Relaxed structures: I4/mmm In(001) on P4/mmm Ba2Nb5O9(001)

8 cells of In(001) on 5 of Ba2Nb5O9(001), with [1-10] along [120]; the film is strained by −0.4% and −0.4% in the plane and +1.1% along its normal. The learned potential PET-MAD placed the film on the substrate, for up to three pairs of terminations. DFT then relaxed up to 6 Å on each side of the interface, with the rest of the substrate held and the rest of the film rigid, and the same atoms of each slab alone.

The interface (Ba10In40Nb25O45), relaxed in r2SCAN+rVV10:
120
Lattice="4.1681 8.3361 0 -8.3361 4.1681 0 0 0 36" pbc="T T F"
O -4.167 2.089 6.51
O 0.001 2.089 6.51
O -6.254 4.17 6.508
O -2.086 4.17 6.508
O 2.082 4.17 6.508
O -4.167 6.257 6.51
O 0.001 6.257 6.51
O -2.086 8.338 6.508
O 2.082 8.338 6.508
O -4.167 10.425 6.51
Nb -2.077 2.091 6.625
Nb -6.245 6.259 6.625
Nb -2.078 6.259 6.625
Nb 2.091 6.259 6.625
Nb -2.078 10.427 6.625
Nb -4.167 2.083 8.564
Nb 0.001 2.083 8.564
Nb -6.249 4.161 8.565
Nb -2.081 4.161 8.565
Nb -4.167 6.251 8.564
Nb 0.001 6.251 8.564
Nb -6.249 8.329 8.565
Nb -2.081 8.329 8.565
Nb 2.087 8.329 8.565
Nb -4.167 10.419 8.564
O -8.334 4.167 8.671
O -4.166 4.167 8.671
O 0.002 4.167 8.671
O -4.166 8.335 8.671
O 0.002 8.335 8.671
Nb -2.082 2.085 10.623
Nb -6.25 6.253 10.623
Nb -2.082 6.253 10.623
Nb 2.086 6.253 10.623
Nb -2.082 10.421 10.623
O -4.168 2.084 10.735
O 0 2.084 10.735
O -6.252 4.168 10.735
O -2.084 4.168 10.735
O 2.084 4.168 10.735
O -4.168 6.252 10.735
O 0 6.252 10.735
O -2.084 8.336 10.735
O 2.084 8.336 10.735
O -4.168 10.42 10.735
O -2.082 2.086 12.738
Ba -8.335 4.168 12.684
Ba -4.168 4.166 12.685
Ba 0.003 4.165 12.684
O -6.253 6.256 12.735
O -2.086 6.255 12.74
O 2.084 6.253 12.738
Ba -4.168 8.332 12.686
Ba 0.002 8.336 12.69
O -2.083 10.425 12.739
O 0.001 2.082 14.722
O -6.253 4.172 14.722
O -2.082 4.168 14.732
O -4.171 6.247 14.722
O -0.002 6.25 14.728
O -6.25 8.336 14.721
O -2.083 8.339 14.73
O 2.085 8.335 14.724
O -4.167 10.417 14.733
O 0.003 10.417 14.724
Nb -2.086 2.083 14.756
Nb -6.25 6.245 14.753
Nb -2.076 6.246 14.756
Nb 2.087 6.252 14.757
Nb -2.087 10.41 14.757
O -2.071 2.071 16.639
O 2.071 6.244 16.639
O -6.258 6.266 16.637
O -2.11 6.265 16.64
O -2.065 10.452 16.639
Ba -4.183 4.143 16.79
Ba 0.04 4.181 16.785
Ba -4.157 8.287 16.799
Ba -0.003 8.347 16.849
Ba 4.145 8.347 16.779
In -1.197 6.309 19.988
In 1.959 7.483 20.041
In -2.331 9.451 20.007
In -3.407 2.232 20.053
In -5.639 8.517 20.144
In -0.293 3.057 20.194
In -7.309 4.26 20.215
In -4.351 5.551 20.154
In -0.228 8.439 22.348
In -2.328 4.327 22.425
In -3.315 7.493 22.434
In -4.392 10.547 22.43
In -1.307 1.134 22.477
In -5.38 3.216 22.46
In 0.758 5.372 22.45
In -6.469 6.406 22.499
In -3.396 2.291 24.817
In -0.27 3.332 24.817
In -7.564 4.375 24.817
In -4.438 5.417 24.817
In -1.312 6.458 24.817
In 1.814 7.5 24.817
In -5.48 8.543 24.817
In -2.354 9.585 24.817
In -1.311 1.241 27.17
In -5.479 3.325 27.17
In -2.353 4.367 27.17
In 0.773 5.409 27.17
In -6.521 6.451 27.17
In -3.395 7.493 27.17
In -0.269 8.535 27.17
In -4.437 10.619 27.17
In -3.395 2.289 29.542
In -0.269 3.331 29.542
In -7.563 4.373 29.542
In -4.437 5.415 29.542
In -1.311 6.457 29.542
In 1.815 7.499 29.542
In -5.479 8.541 29.542
In -2.353 9.583 29.542

The strained slab of I4/mmm In(001) alone (In40), relaxed in r2SCAN+rVV10:
40
Lattice="4.1681 8.3361 0 -8.3361 4.1681 0 0 0 23.04" pbc="T T F"
In -3.38 2.262 6.731
In -0.254 3.304 6.731
In -7.548 4.346 6.731
In -4.422 5.388 6.731
In -1.296 6.43 6.731
In 1.83 7.472 6.731
In -5.464 8.514 6.731
In -2.338 9.556 6.731
In -1.296 1.218 9.133
In -5.464 3.302 9.133
In -2.338 4.344 9.133
In 0.788 5.386 9.133
In -6.506 6.428 9.133
In -3.38 7.47 9.133
In -0.254 8.512 9.133
In -4.422 10.596 9.133
In -3.38 2.26 11.52
In -0.254 3.302 11.52
In -7.548 4.344 11.52
In -4.421 5.386 11.52
In -1.296 6.428 11.52
In 1.831 7.47 11.52
In -5.464 8.512 11.52
In -2.337 9.554 11.52
In -1.295 1.211 13.873
In -5.463 3.295 13.873
In -2.337 4.337 13.873
In 0.789 5.379 13.873
In -6.505 6.421 13.873
In -3.379 7.463 13.873
In -0.253 8.505 13.873
In -4.421 10.589 13.873
In -3.378 2.258 16.246
In -0.252 3.3 16.246
In -7.546 4.343 16.246
In -4.42 5.385 16.246
In -1.294 6.426 16.246
In 1.832 7.469 16.246
In -5.462 8.511 16.246
In -2.336 9.553 16.246

The interface (Ba10In40Nb25O45), relaxed in r2SCAN+rVV10:
120
Lattice="4.1681 8.3361 0 -8.3361 4.1681 0 0 0 35.84" pbc="T T F"
O -2.09 2.077 6.726
O -6.258 6.245 6.726
O -2.09 6.245 6.726
O 2.078 6.245 6.726
O -2.09 10.414 6.726
Ba -8.329 4.166 6.858
Ba -4.161 4.166 6.858
Ba 0.007 4.166 6.858
Ba -4.161 8.334 6.858
Ba 0.007 8.334 6.858
Nb -2.084 2.082 8.704
O -0.001 2.082 8.687
O -6.25 4.165 8.687
O -2.082 4.165 8.687
Nb -6.252 6.25 8.704
O -4.169 6.25 8.687
Nb -2.084 6.25 8.704
O -0.001 6.25 8.687
Nb 2.084 6.25 8.704
O -6.25 8.332 8.687
O -2.082 8.332 8.687
O 2.086 8.332 8.687
O -4.169 10.418 8.687
Nb -2.084 10.418 8.704
O -0.001 10.418 8.687
O -2.086 2.081 10.678
O -6.254 6.249 10.678
O -2.086 6.249 10.678
O 2.082 6.249 10.678
O -2.086 10.417 10.678
Ba -8.335 4.167 10.827
Ba -4.167 4.167 10.827
Ba 0.001 4.167 10.827
Ba -4.167 8.335 10.827
Ba 0.001 8.335 10.827
O -4.168 2.084 12.703
O -0.001 2.081 12.703
O -6.252 4.166 12.703
O -2.083 4.165 12.703
O 2.083 4.166 12.697
O -4.168 6.249 12.697
O -0.001 6.25 12.703
O -2.083 8.334 12.697
O 2.083 8.335 12.703
O -4.168 10.42 12.697
Nb -2.085 2.082 12.832
Nb -6.254 6.249 12.831
Nb -2.083 6.249 12.832
Nb 2.082 6.251 12.832
Nb -2.083 10.419 12.831
Nb -6.252 4.167 14.848
O -4.166 4.165 14.781
O 0 4.163 14.781
Nb 2.083 4.168 14.84
Nb -4.168 6.249 14.84
Nb 0 6.25 14.848
O -4.168 8.334 14.769
Nb -2.084 8.334 14.841
O 0 8.336 14.782
O 4.166 8.334 14.781
Nb -4.168 10.418 14.841
Nb -4.16 2.084 14.854
Nb -0.007 2.08 14.853
Nb -2.082 4.159 14.854
Nb 2.082 8.342 14.854
O -4.179 2.091 16.888
Nb -2.081 2.082 16.907
O 0.014 2.074 16.888
O -6.253 4.165 16.897
O -2.075 4.178 16.888
Nb -6.21 6.237 16.883
Nb 2.069 6.207 16.884
O -4.143 6.251 16.885
Nb -2.075 6.292 16.883
O -0.002 6.251 16.897
O -6.251 8.307 16.884
O 2.075 8.322 16.887
O -2.085 8.361 16.885
O -4.197 10.418 16.885
Nb -2.127 10.429 16.885
In -0.076 1.019 19.484
In -4.156 3.079 19.48
In -1.087 4.094 19.483
In 1.018 8.344 19.482
In 1.933 5.305 19.799
In -5.375 6.107 19.809
In -1.996 7.13 19.81
In -3.03 10.518 19.801
In -4.199 8.306 21.917
In -2.115 2.047 22.045
In 0.957 3.072 22.039
In -3.137 5.121 22.035
In 3.071 7.31 22.04
In -1.023 9.367 22.037
In -6.279 4.135 22.131
In -0.029 6.218 22.131
In -0.014 0.991 24.447
In -4.182 3.075 24.447
In -1.056 4.117 24.447
In 2.07 5.159 24.447
In -5.224 6.201 24.447
In -2.098 7.243 24.447
In 1.027 8.285 24.447
In -3.14 10.369 24.447
In -2.098 2.026 26.8
In 1.028 3.068 26.8
In -6.266 4.11 26.8
In -3.14 5.152 26.8
In -0.014 6.194 26.8
In 3.112 7.236 26.8
In -4.182 8.278 26.8
In -1.056 9.32 26.8
In -0.013 0.989 29.173
In -4.181 3.073 29.173
In -1.055 4.115 29.173
In 2.071 5.157 29.173
In -5.223 6.199 29.173
In -2.097 7.241 29.173
In 1.029 8.283 29.173
In -3.139 10.367 29.173
